BaPtGaSnGe (Aem2)

BaPtGaSnGe was derived from BaPtGaSn2 (I4mm; itself a constructed crystal) by making a 1 + 1 superlattice of Sn and Ge (110) planes (on the ordered crystal's own axes).

Method
We optimised the atoms and lattice with plane-wave r2SCAN in our DFT code, keeping the symmetry. For comparison we relaxed it with the hybrid HSE06 (our DFT code), PBEsol (our DFT code) and the machine-learned potential MACE-MPA-0.

Computing times, on virtual CPUs of a shared AMD EPYC server
Method | k-points | One run
r2SCAN (our DFT code) | 6×6×5 | 2.4 min on 1 CPU
r2SCAN (GPAW) | 6×6×5 | not given
PBEsol (our DFT code) | 6×6×5 | 1.9 min on 1 CPU
r2SCAN+SOC (our DFT code) | 6×6×5 | 3.6 min on 2 CPUs
OFR2 (VASP) | 6×6×5 | not given
HSE06 (our DFT code) | 6×6×5 | 95 s on 8 CPUs
MACE-MPA-0 | n/a | under 1 s on 1 CPU
One run is the wall time to compute the 10-atom cell from scratch, at fixed geometry with those k-points, plus any analysis of its bands, orbitals and charges, which differs between methods.

HSE06 tends to make a metal's bands too wide and its moments too large, so a GGA is often nearer to measurement. The density of states is a broadened average over interpolated bands, and can be 20% or more from the value at the Fermi level itself.

Properties
Method | Formation energy (eV/atom) | Volume per atom (Å³) | Bulk modulus (GPa) | Density of states within 0.4 eV of E_F (states/eV per atom)
r2SCAN | −0.710 | 23.50 | n/a | 0.34
HSE06 | −0.727 | 23.44 | n/a | 0.29
PBEsol | −0.709 | 22.88 | n/a | 0.35
MACE-MPA-0 | −0.667 | 24.05 | 63 | n/a

It has no band gap in r2SCAN. It has none in HSE06 either.

Stability
At 0 K, MACE-MPA-0 finds no imaginary vibration in a supercell of 80 atoms.

Structure
The crystal is orthorhombic (Aem2). Its primitive cell in POSCAR format:
BaPtGaSnGe
1.0
6.2628 0.0436 0
-2.7867 5.6088 0
0 0 6.6664
Ga Ge Sn Ba Pt
2 2 2 2 2
Direct
0.5923 0.4077 0.0079
0.0923 0.9077 0.4921
0.4957 0.0043 0.25
0.9957 0.5043 0.25
0.998 0.502 0.75
0.498 0.002 0.75
0 0 0.0086
0.5 0.5 0.4914
0.3553 0.6447 0.0225
0.8553 0.1447 0.4775